Relaxed structures from a DFT study of the etch step (*O)2SiF2 + HF(g) + NH3(g) → (*O)SiF3 + *OH + NH3(g) (HF breaking the Si-O back bond, with NH3 as the proton's relay) on amorphous SiO2 with 4.1 OH per nm²

They can include metastable forms and reference structures, such as a clean host or a free molecule. Learned potentials proposed many of the starting structures, and made any amorphous part.

A slab (F2H10O58Si29), relaxed in r2SCAN+rVV10 with the first 34 atoms held:
99
Lattice="12.0481 0 0 -0.1842 12.0409 0 0 0 27.5" pbc="T T F"
H 6.495 8.504 6
H 1.397 2.37 6.221
H 5.891 4.253 6.189
H 11.44 11.547 6.235
O 0.269 11.591 6.618
O 0.771 2.226 6.933
O 8.161 3.645 7.092
H 10.633 4.226 7.212
Si 6.606 3.958 7.436
Si 6.571 8.685 7.449
Si 0.771 0.764 7.654
O 7.192 10.182 7.743
H 2.94 4.14 7.884
Si 9.444 3.98 8.027
O 5.941 2.668 8.148
O 7.549 7.546 8.092
O 5.076 8.57 8.086
O 2.237 0.405 8.21
O 6.488 5.182 8.481
O 9.145 0.083 8.704
O 11.695 0.874 8.784
O 9.067 5.368 8.81
O 3.884 10.753 8.875
O 9.703 2.679 8.951
Si 7.654 6.183 8.968
Si 7.948 10.878 9
Si 3.326 0.06 9.347
Si 10.2 1.178 9.301
Si 4.285 9.267 9.312
O 8.806 9.659 9.647
O 2.968 8.441 9.835
O 6.863 11.426 10.101
O 5.329 9.28 10.562
O 2.308 11.819 10.685
Si 3.008 4.296 9.331
O 3 5.891 9.473
O 4.47 1.165 9.658
Si 5.36 2.517 9.665
O 4.38 3.749 9.985
O 1.8 3.589 10.149
O 7.311 6.461 10.519
Si 2.848 7.025 10.581
O 6.528 2.629 10.797
O 10.345 1.095 10.901
Si 9.191 9.489 11.219
O 1.408 6.801 11.3
O 10.672 10.02 11.496
O 11.731 3.279 11.554
O 4.132 7.036 11.585
Si 1.3 3.311 11.668
O 9.007 7.975 11.743
Si 7.091 11.499 11.709
O 9.041 3.18 11.753
Si 10.452 2.363 11.914
Si 4.969 8.403 11.922
Si 7.606 2.446 11.995
Si 7.664 7.093 11.951
Si 2.007 0.288 12.138
O 7.947 0.871 12.053
O 8.163 10.366 12.103
O 1.96 1.921 12.214
O 0.321 11.813 12.357
O 6.405 7.952 12.521
O 1.711 4.574 12.636
O 5.846 11.333 12.723
Si 1.181 6.114 12.757
Si 11.42 10.604 12.805
O 3.988 9.257 12.873
O 7.995 5.935 13.025
O 0.239 9.345 13.332
O 2.75 11.617 13.261
O 10.722 1.819 13.396
O 11.716 6.108 13.367
O 7.115 2.814 13.498
O 1.933 7.175 13.75
O 10.36 11.235 13.879
Si 3.373 10.289 13.965
Si 1.147 8.485 14.361
Si 5.948 11.322 14.383
Si 10.298 0.704 14.483
F 9.322 4.225 14.458
Si 8.625 5.637 14.457
H 7.999 10.415 14.492
O 8.751 1.011 14.831
Si 7.387 1.901 14.848
O 6.21 0.8 14.905
Si 11.341 6.477 14.926
O 9.731 6.703 14.932
O 2.278 9.504 14.883
O 7.129 10.355 14.897
O 4.559 10.734 14.945
O 0.08 7.827 15.406
F 7.463 5.585 15.524
O 11.239 0.778 15.792
O 11.741 5.245 15.899
H 7.09 3.736 16.109
O 7.366 2.819 16.165
H 11.186 1.568 16.334
H 0.256 5.444 16.649

A slab (F3H14NO58Si29), relaxed in r2SCAN+rVV10 with the first 34 atoms held:
105
Lattice="12.0481 0 0 -0.1842 12.0409 0 0 0 27.5" pbc="T T F"
H 6.495 8.504 6
H 1.397 2.37 6.221
H 5.891 4.253 6.189
H 11.44 11.547 6.235
O 0.269 11.591 6.618
O 0.771 2.226 6.933
O 8.161 3.645 7.092
H 10.633 4.226 7.212
Si 6.606 3.958 7.436
Si 6.571 8.685 7.449
Si 0.771 0.764 7.654
O 7.192 10.182 7.743
H 2.94 4.14 7.884
Si 9.444 3.98 8.027
O 5.941 2.668 8.148
O 7.549 7.546 8.092
O 5.076 8.57 8.086
O 2.237 0.405 8.21
O 6.488 5.182 8.481
O 9.145 0.083 8.704
O 11.695 0.874 8.784
O 9.067 5.368 8.81
O 3.884 10.753 8.875
O 9.703 2.679 8.951
Si 7.654 6.183 8.968
Si 7.948 10.878 9
Si 3.326 0.06 9.347
Si 10.2 1.178 9.301
Si 4.285 9.267 9.312
O 8.806 9.659 9.647
O 2.968 8.441 9.835
O 6.863 11.426 10.101
O 5.329 9.28 10.562
O 2.308 11.819 10.685
Si 3.016 4.296 9.333
O 3.003 5.89 9.481
O 4.471 1.164 9.66
Si 5.366 2.514 9.668
O 4.389 3.749 9.987
O 1.81 3.578 10.147
O 7.295 6.471 10.511
Si 2.844 7.026 10.589
O 6.537 2.612 10.801
O 10.357 1.098 10.9
Si 9.183 9.477 11.218
O 1.408 6.793 11.312
O 10.665 10.011 11.486
O 11.742 3.286 11.559
O 4.13 7.044 11.591
Si 1.312 3.316 11.67
O 8.999 7.967 11.74
Si 7.093 11.503 11.708
O 9.051 3.173 11.768
Si 10.467 2.365 11.914
Si 7.65 7.089 11.949
Si 4.967 8.408 11.925
O 7.977 0.861 12.049
Si 7.616 2.434 12.002
Si 2.005 0.288 12.133
O 8.148 10.35 12.11
O 1.957 1.918 12.22
O 0.321 11.805 12.348
O 6.407 7.972 12.522
O 1.741 4.57 12.633
O 5.847 11.368 12.728
Si 1.199 6.106 12.779
Si 11.43 10.583 12.785
O 3.996 9.274 12.878
O 7.958 5.926 13.009
O 0.255 9.336 13.317
O 2.735 11.622 13.27
O 10.754 1.801 13.392
O 11.754 6.075 13.413
O 7.115 2.782 13.503
O 1.963 7.182 13.745
O 10.379 11.222 13.868
Si 3.365 10.292 13.971
H 7.832 10.165 14.237
F 9.248 4.242 14.438
Si 1.147 8.465 14.362
Si 5.941 11.345 14.388
Si 10.291 0.688 14.457
Si 8.577 5.673 14.464
O 8.776 1.035 14.852
Si 7.393 1.914 14.874
O 9.703 6.747 14.871
O 2.264 9.512 14.886
O 7.149 10.395 14.875
O 4.543 10.767 14.948
O 6.224 0.804 14.962
Si 11.307 6.455 14.964
O 0.076 7.814 15.392
F 7.419 5.674 15.517
O 11.137 0.836 15.85
H 0.006 0.555 15.851
O 11.63 5.28 15.997
O 7.317 2.804 16.205
H 7.964 3.509 16.387
H 10.874 4.838 16.447
F 9.488 4.235 17.131
H 10.224 1.464 17.417
H 9.597 3.175 17.624
H 8.673 1.646 17.959
N 9.619 2.008 18.037
H 9.936 1.919 18.994

A slab (F3H14NO58Si29), relaxed in r2SCAN+rVV10 with the first 34 atoms held:
105
Lattice="12.0481 0 0 -0.1842 12.0409 0 0 0 27.5" pbc="T T F"
H 6.495 8.504 6
H 1.397 2.37 6.221
H 5.891 4.253 6.189
H 11.44 11.547 6.235
O 0.269 11.591 6.618
O 0.771 2.226 6.933
O 8.161 3.645 7.092
H 10.633 4.226 7.212
Si 6.606 3.958 7.436
Si 6.571 8.685 7.449
Si 0.771 0.764 7.654
O 7.192 10.182 7.743
H 2.94 4.14 7.884
Si 9.444 3.98 8.027
O 5.941 2.668 8.148
O 7.549 7.546 8.092
O 5.076 8.57 8.086
O 2.237 0.405 8.21
O 6.488 5.182 8.481
O 9.145 0.083 8.704
O 11.695 0.874 8.784
O 9.067 5.368 8.81
O 3.884 10.753 8.875
O 9.703 2.679 8.951
Si 7.654 6.183 8.968
Si 7.948 10.878 9
Si 3.326 0.06 9.347
Si 10.2 1.178 9.301
Si 4.285 9.267 9.312
O 8.806 9.659 9.647
O 2.968 8.441 9.835
O 6.863 11.426 10.101
O 5.329 9.28 10.562
O 2.308 11.819 10.685
Si 3.008 4.298 9.333
O 2.996 5.893 9.482
O 4.472 1.164 9.66
Si 5.362 2.517 9.667
O 4.382 3.75 9.986
O 1.801 3.589 10.15
O 7.297 6.473 10.511
Si 2.844 7.028 10.591
O 6.533 2.626 10.8
O 10.349 1.097 10.9
Si 9.19 9.482 11.218
O 1.413 6.8 11.325
O 10.668 10.022 11.485
O 11.741 3.277 11.569
O 4.134 7.041 11.59
Si 1.312 3.316 11.675
O 8.999 7.971 11.747
Si 7.093 11.502 11.705
O 9.05 3.175 11.768
Si 10.463 2.358 11.923
Si 7.65 7.091 11.948
Si 4.965 8.409 11.925
O 7.961 0.866 12.046
Si 7.612 2.441 12
Si 2.011 0.296 12.136
O 8.157 10.357 12.109
O 1.978 1.927 12.215
O 0.317 11.835 12.339
O 6.406 7.97 12.525
O 1.736 4.572 12.64
O 5.851 11.341 12.724
Si 1.199 6.108 12.788
Si 11.442 10.604 12.779
O 3.989 9.269 12.875
O 7.948 5.914 13.004
O 0.303 9.36 13.261
O 2.748 11.624 13.263
O 10.736 1.797 13.399
O 11.747 6.078 13.412
O 7.116 2.789 13.505
O 1.95 7.18 13.77
O 10.387 11.203 13.882
Si 3.37 10.296 13.97
H 7.855 10.209 14.175
Si 1.153 8.496 14.342
Si 8.612 5.665 14.436
Si 5.953 11.318 14.381
Si 10.311 0.677 14.48
F 9.312 4.255 14.457
O 8.769 0.999 14.829
O 9.694 6.785 14.821
O 7.174 10.352 14.843
O 6.237 0.777 14.941
Si 7.406 1.889 14.86
Si 11.303 6.515 14.941
O 2.274 9.519 14.888
O 4.563 10.736 14.947
O 0.023 7.907 15.349
F 7.468 5.616 15.522
O 11.246 0.731 15.797
O 11.678 5.313 15.945
H 7.145 3.736 16.124
O 7.39 2.809 16.173
H 10.255 9.56 16.216
H 11.278 1.556 16.287
H 8.669 9.308 16.523
H 11.43 5.554 16.851
N 9.6 9.251 16.927
H 10.008 7.915 17.358
F 10.342 6.981 17.627
H 9.642 9.927 17.681

A slab (F3H14NO58Si29), relaxed in r2SCAN+rVV10 with the first 34 atoms held:
105
Lattice="12.0481 0 0 -0.1842 12.0409 0 0 0 27.5" pbc="T T F"
H 6.495 8.504 6
H 1.397 2.37 6.221
H 5.891 4.253 6.189
H 11.44 11.547 6.235
O 0.269 11.591 6.618
O 0.771 2.226 6.933
O 8.161 3.645 7.092
H 10.633 4.226 7.212
Si 6.606 3.958 7.436
Si 6.571 8.685 7.449
Si 0.771 0.764 7.654
O 7.192 10.182 7.743
H 2.94 4.14 7.884
Si 9.444 3.98 8.027
O 5.941 2.668 8.148
O 7.549 7.546 8.092
O 5.076 8.57 8.086
O 2.237 0.405 8.21
O 6.488 5.182 8.481
O 9.145 0.083 8.704
O 11.695 0.874 8.784
O 9.067 5.368 8.81
O 3.884 10.753 8.875
O 9.703 2.679 8.951
Si 7.654 6.183 8.968
Si 7.948 10.878 9
Si 3.326 0.06 9.347
Si 10.2 1.178 9.301
Si 4.285 9.267 9.312
O 8.806 9.659 9.647
O 2.968 8.441 9.835
O 6.863 11.426 10.101
O 5.329 9.28 10.562
O 2.308 11.819 10.685
Si 3.009 4.297 9.333
O 2.998 5.892 9.481
O 4.473 1.164 9.66
Si 5.363 2.516 9.667
O 4.382 3.749 9.986
O 1.8 3.587 10.149
O 7.302 6.469 10.514
Si 2.844 7.027 10.589
O 6.534 2.625 10.8
O 10.349 1.097 10.9
Si 9.189 9.484 11.218
O 1.411 6.799 11.319
O 10.667 10.024 11.485
O 11.741 3.277 11.571
O 4.133 7.04 11.588
Si 1.312 3.315 11.674
O 9 7.973 11.748
Si 7.09 11.504 11.705
O 9.051 3.174 11.771
Si 10.464 2.357 11.925
Si 7.653 7.092 11.95
Si 4.965 8.408 11.924
O 7.961 0.866 12.048
Si 7.613 2.441 12.001
Si 2.01 0.295 12.136
O 8.152 10.356 12.108
O 1.977 1.925 12.214
O 0.317 11.832 12.34
O 6.406 7.968 12.524
O 1.738 4.572 12.637
O 5.844 11.347 12.72
Si 1.199 6.107 12.782
Si 11.438 10.604 12.781
O 3.99 9.268 12.875
O 7.961 5.924 13.015
O 0.293 9.357 13.268
O 2.747 11.622 13.262
O 10.738 1.795 13.401
O 11.746 6.074 13.409
O 7.115 2.791 13.505
O 1.949 7.181 13.762
O 10.38 11.205 13.878
Si 3.37 10.296 13.97
H 7.833 10.191 14.146
Si 1.153 8.494 14.342
Si 8.62 5.665 14.446
Si 5.951 11.321 14.378
Si 10.307 0.676 14.481
F 9.318 4.254 14.459
O 8.769 1.007 14.832
O 7.174 10.359 14.83
O 6.235 0.779 14.943
Si 7.403 1.892 14.861
Si 11.32 6.501 14.944
O 9.708 6.776 14.851
O 2.274 9.517 14.886
O 4.562 10.739 14.946
O 0.034 7.894 15.354
F 7.473 5.617 15.53
O 11.243 0.724 15.801
O 11.699 5.299 15.943
H 9.549 9.124 16.019
H 7.13 3.737 16.124
O 7.385 2.813 16.173
H 11.271 1.547 16.294
H 11.482 5.555 16.855
N 9.79 9.208 17.001
H 10.532 9.896 17.064
H 10.217 7.893 17.472
H 8.977 9.588 17.471
F 10.518 6.947 17.738

A slab (F3H14NO58Si29), relaxed in r2SCAN+rVV10 with the first 34 atoms held:
105
Lattice="12.0481 0 0 -0.1842 12.0409 0 0 0 27.5" pbc="T T F"
H 6.495 8.504 6
H 1.397 2.37 6.221
H 5.891 4.253 6.189
H 11.44 11.547 6.235
O 0.269 11.591 6.618
O 0.771 2.226 6.933
O 8.161 3.645 7.092
H 10.633 4.226 7.212
Si 6.606 3.958 7.436
Si 6.571 8.685 7.449
Si 0.771 0.764 7.654
O 7.192 10.182 7.743
H 2.94 4.14 7.884
Si 9.444 3.98 8.027
O 5.941 2.668 8.148
O 7.549 7.546 8.092
O 5.076 8.57 8.086
O 2.237 0.405 8.21
O 6.488 5.182 8.481
O 9.145 0.083 8.704
O 11.695 0.874 8.784
O 9.067 5.368 8.81
O 3.884 10.753 8.875
O 9.703 2.679 8.951
Si 7.654 6.183 8.968
Si 7.948 10.878 9
Si 3.326 0.06 9.347
Si 10.2 1.178 9.301
Si 4.285 9.267 9.312
O 8.806 9.659 9.647
O 2.968 8.441 9.835
O 6.863 11.426 10.101
O 5.329 9.28 10.562
O 2.308 11.819 10.685
Si 3.016 4.292 9.329
O 3.002 5.888 9.466
O 4.47 1.165 9.662
Si 5.368 2.514 9.67
O 4.386 3.748 9.988
O 1.807 3.577 10.142
O 7.308 6.45 10.523
Si 2.842 7.021 10.573
O 6.53 2.618 10.811
O 10.354 1.099 10.903
Si 9.187 9.455 11.214
O 1.396 6.793 11.278
O 11.723 3.295 11.538
O 10.684 9.965 11.485
O 4.12 7.033 11.583
Si 1.292 3.312 11.656
O 8.996 7.952 11.74
Si 7.112 11.484 11.712
O 9.04 3.169 11.795
Si 10.457 2.37 11.913
Si 4.959 8.398 11.91
O 7.968 0.857 12.044
Si 7.605 2.429 12.016
Si 7.65 7.064 11.976
Si 2 0.285 12.131
O 8.182 10.354 12.097
O 1.925 1.913 12.215
O 0.33 11.761 12.335
O 6.397 7.983 12.497
O 1.704 4.57 12.625
Si 1.177 6.111 12.74
Si 11.444 10.546 12.776
O 5.878 11.321 12.754
O 3.983 9.267 12.861
O 7.955 5.949 13.081
O 2.738 11.624 13.262
O 10.785 1.809 13.391
O 11.722 6.133 13.365
O 0.206 9.29 13.389
O 7.1 2.74 13.524
O 1.972 7.161 13.711
O 10.405 11.2 13.874
Si 3.356 10.288 13.951
Si 10.337 0.685 14.45
Si 1.177 8.428 14.374
Si 5.948 11.282 14.405
F 9.251 4.64 14.635
H 7.047 9.336 14.618
Si 8.389 6.09 14.662
O 8.811 0.997 14.825
Si 7.43 1.875 14.881
Si 11.346 6.433 14.941
F 7.595 7.575 14.883
O 2.276 9.493 14.874
O 7.12 10.264 14.907
O 4.528 10.746 14.941
O 6.322 0.703 15.019
O 9.805 6.918 15.049
H 10.113 10.064 15.362
O 0.179 7.732 15.455
H 9.577 8.494 15.667
O 11.263 0.672 15.785
H 11.072 4.464 15.78
F 7.418 5.463 15.802
O 11.704 5.182 15.898
H 8.569 9.843 15.887
N 9.536 9.49 15.99
H 7.421 3.755 16.083
O 7.401 2.791 16.187
H 11.191 1.405 16.398
H 9.873 9.568 16.943

A slab (F2H10O58Si29), relaxed in r2SCAN+rVV10 with the first 34 atoms held:
99
Lattice="12.0481 0 0 -0.1842 12.0409 0 0 0 27.5" pbc="T T F"
H 6.495 8.504 6
H 1.397 2.37 6.221
H 5.891 4.253 6.189
H 11.44 11.547 6.235
O 0.269 11.591 6.618
O 0.771 2.226 6.933
O 8.161 3.645 7.092
H 10.633 4.226 7.212
Si 6.606 3.958 7.436
Si 6.571 8.685 7.449
Si 0.771 0.764 7.654
O 7.192 10.182 7.743
H 2.94 4.14 7.884
Si 9.444 3.98 8.027
O 5.941 2.668 8.148
O 7.549 7.546 8.092
O 5.076 8.57 8.086
O 2.237 0.405 8.21
O 6.488 5.182 8.481
O 9.145 0.083 8.704
O 11.695 0.874 8.784
O 9.067 5.368 8.81
O 3.884 10.753 8.875
O 9.703 2.679 8.951
Si 7.654 6.183 8.968
Si 7.948 10.878 9
Si 3.326 0.06 9.347
Si 10.2 1.178 9.301
Si 4.285 9.267 9.312
O 8.806 9.659 9.647
O 2.968 8.441 9.835
O 6.863 11.426 10.101
O 5.329 9.28 10.562
O 2.308 11.819 10.685
Si 3.014 4.298 9.329
O 3.016 5.893 9.464
O 4.471 1.164 9.658
Si 5.361 2.515 9.665
O 4.382 3.748 9.987
O 1.803 3.595 10.147
O 7.308 6.461 10.518
Si 2.851 7.023 10.576
O 6.531 2.626 10.796
O 10.344 1.096 10.902
Si 9.186 9.487 11.221
O 1.406 6.791 11.279
O 11.731 3.282 11.542
O 10.663 10.024 11.505
O 4.131 7.036 11.585
Si 1.3 3.314 11.664
O 9.001 7.974 11.744
Si 7.087 11.501 11.708
O 9.041 3.181 11.757
Si 10.454 2.368 11.909
Si 4.966 8.403 11.923
Si 7.606 2.444 11.996
Si 7.659 7.09 11.951
Si 2.002 0.288 12.137
O 7.951 0.869 12.052
O 8.151 10.36 12.107
O 1.956 1.922 12.21
O 0.314 11.817 12.353
O 6.403 7.953 12.522
O 1.702 4.576 12.636
Si 1.172 6.119 12.743
O 5.838 11.343 12.718
Si 11.412 10.611 12.812
O 3.988 9.259 12.875
O 7.987 5.928 13.021
O 11.703 6.12 13.339
O 2.738 11.612 13.261
O 10.732 1.838 13.398
O 0.225 9.355 13.352
O 7.114 2.81 13.499
O 1.927 7.184 13.725
O 10.353 11.255 13.883
Si 3.362 10.284 13.968
Si 1.137 8.475 14.365
H 7.935 10.325 14.351
Si 5.935 11.328 14.378
Si 10.292 0.73 14.48
F 9.322 4.241 14.48
Si 8.611 5.654 14.462
O 8.742 1.004 14.827
O 6.199 0.803 14.91
Si 7.381 1.899 14.85
Si 11.332 6.461 14.913
O 9.721 6.719 14.921
O 2.27 9.497 14.885
O 7.131 10.369 14.879
O 4.547 10.74 14.945
O 0.075 7.802 15.4
F 7.447 5.603 15.523
O 11.247 0.983 15.761
H 11.458 4.38 15.751
O 11.781 5.272 15.904
H 7.01 3.702 16.141
O 7.386 2.82 16.165
H 11.055 0.541 16.588

A slab (F3H11O58Si29), relaxed in r2SCAN+rVV10 with the first 34 atoms held:
101
Lattice="12.0481 0 0 -0.1842 12.0409 0 0 0 27.5" pbc="T T F"
H 6.495 8.504 6
H 1.397 2.37 6.221
H 5.891 4.253 6.189
H 11.44 11.547 6.235
O 0.269 11.591 6.618
O 0.771 2.226 6.933
O 8.161 3.645 7.092
H 10.633 4.226 7.212
Si 6.606 3.958 7.436
Si 6.571 8.685 7.449
Si 0.771 0.764 7.654
O 7.192 10.182 7.743
H 2.94 4.14 7.884
Si 9.444 3.98 8.027
O 5.941 2.668 8.148
O 7.549 7.546 8.092
O 5.076 8.57 8.086
O 2.237 0.405 8.21
O 6.488 5.182 8.481
O 9.145 0.083 8.704
O 11.695 0.874 8.784
O 9.067 5.368 8.81
O 3.884 10.753 8.875
O 9.703 2.679 8.951
Si 7.654 6.183 8.968
Si 7.948 10.878 9
Si 3.326 0.06 9.347
Si 10.2 1.178 9.301
Si 4.285 9.267 9.312
O 8.806 9.659 9.647
O 2.968 8.441 9.835
O 6.863 11.426 10.101
O 5.329 9.28 10.562
O 2.308 11.819 10.685
Si 3.019 4.292 9.331
O 3.013 5.887 9.475
O 4.471 1.163 9.659
Si 5.363 2.511 9.659
O 4.389 3.744 9.992
O 1.81 3.576 10.142
O 7.293 6.46 10.506
Si 2.843 7.025 10.576
O 6.558 2.614 10.762
O 10.355 1.115 10.902
Si 9.162 9.465 11.228
O 1.386 6.792 11.265
O 10.636 10.007 11.537
O 11.738 3.302 11.551
O 4.113 7.044 11.596
Si 1.31 3.309 11.661
O 8.996 7.944 11.723
Si 7.092 11.508 11.715
O 9.057 3.213 11.779
Si 10.472 2.375 11.92
Si 4.984 8.392 11.926
O 7.995 0.872 12.031
Si 7.619 2.437 11.969
Si 7.666 7.041 11.962
Si 1.986 0.273 12.134
O 8.104 10.321 12.105
O 1.938 1.909 12.214
O 0.309 11.78 12.353
O 6.408 7.914 12.532
O 1.735 4.578 12.617
H 8.552 5.148 12.745
Si 1.177 6.112 12.727
O 5.844 11.429 12.742
Si 11.377 10.608 12.842
O 4.047 9.27 12.901
O 7.97 5.865 13.026
O 2.732 11.603 13.25
O 10.733 1.852 13.41
O 7.097 2.845 13.439
O 11.732 6.064 13.393
O 0.162 9.349 13.436
O 1.933 7.19 13.698
O 10.321 11.288 13.877
Si 3.383 10.298 13.968
Si 1.142 8.468 14.378
H 7.565 9.903 14.446
Si 5.927 11.454 14.406
Si 10.263 0.743 14.501
F 8.341 8.142 14.677
Si 7.369 2.02 14.837
O 8.746 1.163 14.85
O 2.294 9.484 14.87
O 7.199 10.636 14.946
O 4.54 10.824 14.944
O 6.187 0.924 14.96
Si 11.548 6.273 15.019
O 9.97 6.229 15.34
O 0.162 7.713 15.448
Si 8.659 7.026 15.74
O 11.2 0.788 15.815
O 0.143 5.045 15.85
H 7.168 3.988 15.88
F 7.433 6.056 15.873
O 7.37 3.066 16.058
H 1.073 5.067 16.08
H 11.08 1.512 16.431
F 8.826 7.744 17.118

A slab (F3H11O58Si29), relaxed in r2SCAN+rVV10 with the first 34 atoms held:
101
Lattice="12.0481 0 0 -0.1842 12.0409 0 0 0 27.5" pbc="T T F"
H 6.495 8.504 6
H 1.397 2.37 6.221
H 5.891 4.253 6.189
H 11.44 11.547 6.235
O 0.269 11.591 6.618
O 0.771 2.226 6.933
O 8.161 3.645 7.092
H 10.633 4.226 7.212
Si 6.606 3.958 7.436
Si 6.571 8.685 7.449
Si 0.771 0.764 7.654
O 7.192 10.182 7.743
H 2.94 4.14 7.884
Si 9.444 3.98 8.027
O 5.941 2.668 8.148
O 7.549 7.546 8.092
O 5.076 8.57 8.086
O 2.237 0.405 8.21
O 6.488 5.182 8.481
O 9.145 0.083 8.704
O 11.695 0.874 8.784
O 9.067 5.368 8.81
O 3.884 10.753 8.875
O 9.703 2.679 8.951
Si 7.654 6.183 8.968
Si 7.948 10.878 9
Si 3.326 0.06 9.347
Si 10.2 1.178 9.301
Si 4.285 9.267 9.312
O 8.806 9.659 9.647
O 2.968 8.441 9.835
O 6.863 11.426 10.101
O 5.329 9.28 10.562
O 2.308 11.819 10.685
Si 3.024 4.297 9.329
O 3.016 5.891 9.474
O 4.469 1.165 9.659
Si 5.361 2.512 9.656
O 4.394 3.751 9.991
O 1.821 3.578 10.141
O 7.284 6.454 10.511
Si 2.839 7.027 10.577
O 6.553 2.615 10.76
O 10.355 1.093 10.902
Si 9.16 9.466 11.232
O 1.38 6.793 11.262
O 11.747 3.291 11.526
O 10.634 10.003 11.548
O 4.106 7.048 11.601
O 9.069 3.188 11.71
Si 1.313 3.312 11.658
O 8.988 7.948 11.738
Si 7.084 11.507 11.713
Si 7.639 2.45 11.944
Si 10.477 2.373 11.899
Si 4.975 8.399 11.926
Si 7.664 7.041 11.965
Si 1.984 0.278 12.133
O 7.958 0.877 12.07
O 8.106 10.331 12.105
O 1.944 1.913 12.215
O 0.305 11.787 12.351
O 6.399 7.921 12.524
O 1.727 4.583 12.617
Si 1.171 6.12 12.728
O 5.822 11.406 12.721
Si 11.372 10.618 12.848
O 4.041 9.275 12.905
O 8.066 5.909 13.04
H 7.57 5.091 13.148
O 2.727 11.609 13.251
O 10.734 1.868 13.396
O 7.147 2.946 13.415
O 11.734 6.076 13.406
O 0.159 9.367 13.456
O 1.934 7.204 13.69
O 10.313 11.309 13.877
Si 3.383 10.308 13.971
Si 1.146 8.477 14.384
Si 5.919 11.484 14.379
Si 10.259 0.768 14.491
H 7.563 9.94 14.48
F 8.352 8.182 14.692
O 8.745 1.212 14.841
Si 7.371 2.067 14.806
O 6.177 0.979 14.866
O 2.301 9.492 14.878
O 7.203 10.701 14.941
O 4.542 10.851 14.939
Si 11.55 6.283 15.03
O 9.978 6.263 15.377
O 0.177 7.718 15.458
Si 8.645 7.037 15.731
O 11.191 0.815 15.81
F 7.422 6.048 15.793
H 7.168 4.014 15.919
O 0.132 5.049 15.862
H 1.072 5.037 16.046
O 7.327 3.078 16.054
H 11.083 1.554 16.411
F 8.734 7.717 17.135

A slab (F3H11O58Si29), relaxed in r2SCAN+rVV10 with the first 34 atoms held:
101
Lattice="12.0481 0 0 -0.1842 12.0409 0 0 0 27.5" pbc="T T F"
H 6.495 8.504 6
H 1.397 2.37 6.221
H 5.891 4.253 6.189
H 11.44 11.547 6.235
O 0.269 11.591 6.618
O 0.771 2.226 6.933
O 8.161 3.645 7.092
H 10.633 4.226 7.212
Si 6.606 3.958 7.436
Si 6.571 8.685 7.449
Si 0.771 0.764 7.654
O 7.192 10.182 7.743
H 2.94 4.14 7.884
Si 9.444 3.98 8.027
O 5.941 2.668 8.148
O 7.549 7.546 8.092
O 5.076 8.57 8.086
O 2.237 0.405 8.21
O 6.488 5.182 8.481
O 9.145 0.083 8.704
O 11.695 0.874 8.784
O 9.067 5.368 8.81
O 3.884 10.753 8.875
O 9.703 2.679 8.951
Si 7.654 6.183 8.968
Si 7.948 10.878 9
Si 3.326 0.06 9.347
Si 10.2 1.178 9.301
Si 4.285 9.267 9.312
O 8.806 9.659 9.647
O 2.968 8.441 9.835
O 6.863 11.426 10.101
O 5.329 9.28 10.562
O 2.308 11.819 10.685
Si 3.024 4.297 9.328
O 3.018 5.892 9.473
O 4.469 1.165 9.659
Si 5.361 2.512 9.656
O 4.393 3.75 9.991
O 1.82 3.58 10.141
O 7.285 6.454 10.512
Si 2.839 7.026 10.576
O 6.552 2.616 10.761
O 10.355 1.093 10.901
Si 9.159 9.467 11.232
O 1.381 6.791 11.262
O 11.747 3.292 11.525
O 4.106 7.047 11.6
O 10.632 10.004 11.55
O 9.068 3.189 11.709
Si 1.313 3.312 11.658
O 8.987 7.949 11.739
Si 7.083 11.507 11.713
Si 7.639 2.45 11.944
Si 10.476 2.374 11.898
Si 4.976 8.399 11.926
Si 7.664 7.041 11.966
Si 1.983 0.278 12.132
O 7.958 0.877 12.07
O 8.104 10.331 12.105
O 1.944 1.913 12.214
O 0.304 11.788 12.35
O 6.399 7.921 12.525
O 1.727 4.582 12.618
Si 1.171 6.119 12.728
O 5.82 11.407 12.719
Si 11.373 10.619 12.849
O 4.041 9.275 12.905
O 8.066 5.91 13.042
H 7.573 5.089 13.146
O 2.726 11.608 13.251
O 10.732 1.87 13.395
O 7.149 2.946 13.416
O 11.735 6.076 13.406
O 0.161 9.368 13.454
O 1.934 7.204 13.689
O 10.318 11.31 13.883
Si 3.382 10.308 13.97
Si 1.146 8.477 14.383
Si 5.917 11.485 14.377
Si 10.262 0.771 14.493
H 7.542 9.923 14.487
F 8.348 8.173 14.705
O 8.746 1.21 14.844
Si 7.374 2.066 14.806
O 6.178 0.979 14.866
O 2.301 9.491 14.877
O 7.203 10.702 14.935
O 4.541 10.852 14.939
Si 11.553 6.282 15.03
O 9.982 6.255 15.38
O 0.177 7.719 15.458
Si 8.647 7.024 15.738
O 11.196 0.829 15.809
F 7.426 6.031 15.797
H 7.161 4.011 15.922
O 0.141 5.051 15.863
H 1.081 5.043 16.048
O 7.334 3.077 16.055
H 11.095 1.58 16.396
F 8.735 7.696 17.146
